Relaxed crystal structures

Sr3ZnGa (Cmcm), relaxed in r2SCAN+rVV10:
{"group": "Cmcm", "cell": {"a": 5.529, "b": 21.927, "c": 5.525}, "sites": [["Sr", "4c", 0, 0.0789, 0.25], ["Sr", "4c", 0, 0.2494, 0.25], ["Sr", "4c", 0, 0.4199, 0.25], ["Zn", "4c", 0, 0.6629, 0.25], ["Ga", "4c", 0, 0.839, 0.25]]}

LiSr3Al (Cmcm), relaxed in r2SCAN+rVV10:
{"group": "Cmcm", "cell": {"a": 5.755, "b": 22.449, "c": 5.76}, "sites": [["Li", "4c", 0, 0.1636, 0.25], ["Sr", "4c", 0, 0.5732, 0.25], ["Sr", "4c", 0, 0.7492, 0.25], ["Sr", "4c", 0, 0.9253, 0.25], ["Al", "4c", 0, 0.3399, 0.25]]}

LiSr3In (Cmcm), relaxed in r2SCAN+rVV10:
{"group": "Cmcm", "cell": {"a": 5.811, "b": 22.593, "c": 5.819}, "sites": [["Li", "4c", 0, 0.1621, 0.25], ["Sr", "4c", 0, 0.5722, 0.25], ["Sr", "4c", 0, 0.7492, 0.25], ["Sr", "4c", 0, 0.9265, 0.25], ["In", "4c", 0, 0.3405, 0.25]]}

LiRhAl3 (Cmcm), relaxed in r2SCAN+rVV10:
{"group": "Cmcm", "cell": {"a": 4.328, "b": 14.88, "c": 4.284}, "sites": [["Li", "4c", 0, 0.156, 0.25], ["Rh", "4c", 0, 0.354, 0.25], ["Al", "4c", 0, 0.5557, 0.25], ["Al", "4c", 0, 0.7504, 0.25], ["Al", "4c", 0, 0.941, 0.25]]}

Sr3MgIn (Cmcm), relaxed in r2SCAN+rVV10:
{"group": "Cmcm", "cell": {"a": 5.824, "b": 22.493, "c": 5.821}, "sites": [["Sr", "4c", 0, 0.0727, 0.25], ["Sr", "4c", 0, 0.2497, 0.25], ["Sr", "4c", 0, 0.4273, 0.25], ["Mg", "4c", 0, 0.6611, 0.25], ["In", "4c", 0, 0.8398, 0.25]]}

Sr3In2 (I4/mmm), relaxed in r2SCAN+rVV10:
{"group": "I4/mmm", "cell": {"a": 4.069, "c": 22.426}, "sites": [["Sr", "2a", 0, 0, 0], ["Sr", "4e", 0, 0, 0.1752], ["In", "4e", 0, 0, 0.4093]]}

LiSr3Sn (Cmcm), relaxed in r2SCAN+rVV10:
{"group": "Cmcm", "cell": {"a": 5.682, "b": 23.043, "c": 5.682}, "sites": [["Li", "4c", 0, 0.1642, 0.25], ["Sr", "4c", 0, 0.5751, 0.25], ["Sr", "4c", 0, 0.7503, 0.25], ["Sr", "4c", 0, 0.9266, 0.25], ["Sn", "4c", 0, 0.3356, 0.25]]}

LiSr3Cd (Cmcm), relaxed in r2SCAN+rVV10:
{"group": "Cmcm", "cell": {"a": 5.812, "b": 22.659, "c": 5.815}, "sites": [["Li", "4c", 0, 0.1605, 0.25], ["Sr", "4c", 0, 0.5717, 0.25], ["Sr", "4c", 0, 0.7498, 0.25], ["Sr", "4c", 0, 0.9283, 0.25], ["Cd", "4c", 0, 0.34, 0.25]]}

Sr3MgIn (Cmcm), relaxed in LDA:
{"group": "Cmcm", "cell": {"a": 5.668, "b": 21.703, "c": 5.662}, "sites": [["Sr", "4c", 0, 0.0709, 0.25], ["Sr", "4c", 0, 0.2496, 0.25], ["Sr", "4c", 0, 0.4286, 0.25], ["Mg", "4c", 0, 0.6602, 0.25], ["In", "4c", 0, 0.8412, 0.25]]}
